Relaxed crystal structures

Ba2YInO5 (Ima2), relaxed in r2SCAN:
{"group": "Ima2", "cell": {"a": 16.424, "b": 6.367, "c": 6.178}, "sites": [["Ba", "8c", 0.111, 0.0166, 0], ["Y", "4a", 0, 0, 0.4939], ["In", "4b", 0.25, 0.5637, 0.0207], ["O", "4b", 0.25, 0.6508, 0.3498], ["O", "8c", 0.0133, 0.7447, 0.2483], ["O", "8c", 0.1396, 0.0706, 0.4677]]}

K2InNbO5 (Ima2), relaxed in r2SCAN:
{"group": "Ima2", "cell": {"a": 14.714, "b": 6.373, "c": 6.214}, "sites": [["K", "8c", 0.1128, 0.0325, 0], ["Nb", "4a", 0, 0, 0.5194], ["In", "4b", 0.25, 0.5902, -0.0045], ["O", "4b", 0.25, 0.6431, 0.3165], ["O", "8c", 0.0134, 0.7186, 0.2066], ["O", "8c", 0.1259, 0.0494, 0.4298]]}

K2AlNbO5 (Ima2), no spin, relaxed in r2SCAN:
{"group": "Ima2", "cell": {"a": 13.975, "b": 6.074, "c": 5.841}, "sites": [["K", "8c", 0.1283, 0.0222, 0], ["Nb", "4a", 0, 0, 0.5229], ["Al", "4b", 0.25, 0.5959, -0.0188], ["O", "4b", 0.25, 0.7371, 0.2392], ["O", "8c", 0.0105, 0.7335, 0.2258], ["O", "8c", 0.1388, 0.0453, 0.4689]]}

Ba2In2O5 (I4122), relaxed in r2SCAN:
{"group": "I4_122", "cell": {"a": 6.074, "c": 16.275}, "sites": [["Ba", "8f", 0.7646, 0.25, 0.125], ["In", "8d", 0.2377, 0.2377, 0], ["O", "4a", 0, 0, 0], ["O", "8c", 0, 0, 0.2296], ["O", "8f", 0.331, 0.25, 0.125]]}

Ba3SrIn4O10 (P42/mmc), relaxed in r2SCAN:
{"group": "P4_2/mmc", "cell": {"a": 8.193, "c": 8.545}, "sites": [["Sr", "2e", 0, 0, 0.25], ["Ba", "2f", 0.5, 0.5, 0.25], ["Ba", "4i", 0, 0.5, 0.2622], ["In", "8q", 0.249, 0.2482, 0], ["O", "4k", 0.2657, 0.5, 0.5], ["O", "4j", 0.1855, 0, 0], ["O", "4m", 0.1881, 0.5, 0], ["O", "8n", 0.2341, 0.2341, 0.25]]}

KLa2InO5 (I4/mcm), relaxed in r2SCAN:
{"group": "I4/mcm", "cell": {"a": 6.965, "c": 12.133}, "sites": [["K", "4a", 0, 0, 0.25], ["La", "8h", 0.1812, 0.6812, 0], ["In", "4b", 0, 0.5, 0.25], ["O", "4c", 0, 0, 0], ["O", "16l", 0.3573, 0.8573, 0.1277]]}

RbLa2InO5 (Pnma), relaxed in r2SCAN:
{"group": "Pnma", "cell": {"a": 13.253, "b": 6.027, "c": 7.624}, "sites": [["Rb", "4c", 0.8967, 0.25, 0.9251], ["La", "4c", 0.2933, 0.25, 0.1212], ["La", "4c", 0.0747, 0.25, 0.3792], ["In", "4c", 0.6476, 0.25, 0.6908], ["O", "8d", 0.4314, -0.0098, 0.1548], ["O", "8d", 0.2309, 0.5056, 0.3524], ["O", "4c", 0.1039, 0.25, 0.0708]]}

BaSrLaInO5 (Pnma), relaxed in r2SCAN:
{"group": "Pnma", "cell": {"a": 13.21, "b": 6.063, "c": 7.575}, "sites": [["Ba", "4c", 0.9096, 0.25, 0.9081], ["La", "4c", 0.2959, 0.25, 0.1259], ["Sr", "4c", 0.0722, 0.25, 0.3898], ["In", "4c", 0.6551, 0.25, 0.6976], ["O", "8d", 0.4319, -0.0052, 0.1782], ["O", "8d", 0.2247, 0.5125, 0.3453], ["O", "4c", 0.0969, 0.25, 0.0573]]}

TlBa2InO5 (Ima2), relaxed in r2SCAN:
{"group": "Ima2", "cell": {"a": 17.219, "b": 6.062, "c": 5.967}, "sites": [["Ba", "8c", 0.1082, 0.0097, 0], ["In", "4a", 0, 0, 0.4971], ["Tl", "4b", 0.25, 0.5491, 0.0247], ["O", "4b", 0.25, 0.6077, 0.3943], ["O", "8c", 0.006, 0.7467, 0.2502], ["O", "8c", 0.1329, 0.0433, 0.4781]]}

TlBa4In3O10 (Pma2), relaxed in r2SCAN:
{"group": "Pma2", "cell": {"a": 16.982, "b": 6.095, "c": 5.973}, "sites": [["Ba", "4d", 0.1087, 0.0097, 0], ["Ba", "4d", 0.6085, 0.5149, 0.4974], ["In", "2a", 0, 0, 0.4948], ["In", "2b", 0, 0.5, 0.9948], ["Tl", "2c", 0.25, 0.5482, 0.021], ["In", "2c", 0.25, 0.937, 0.5279], ["O", "2c", 0.25, 0.6235, 0.3868], ["O", "2c", 0.25, 0.8838, 0.8747], ["O", "4d", 0.0071, 0.7464, 0.2482], ["O", "4d", 0.5068, 0.2462, 0.7481], ["O", "4d", 0.1373, 0.0485, 0.4729], ["O", "4d", 0.6327, 0.5483, 0.9764]]}
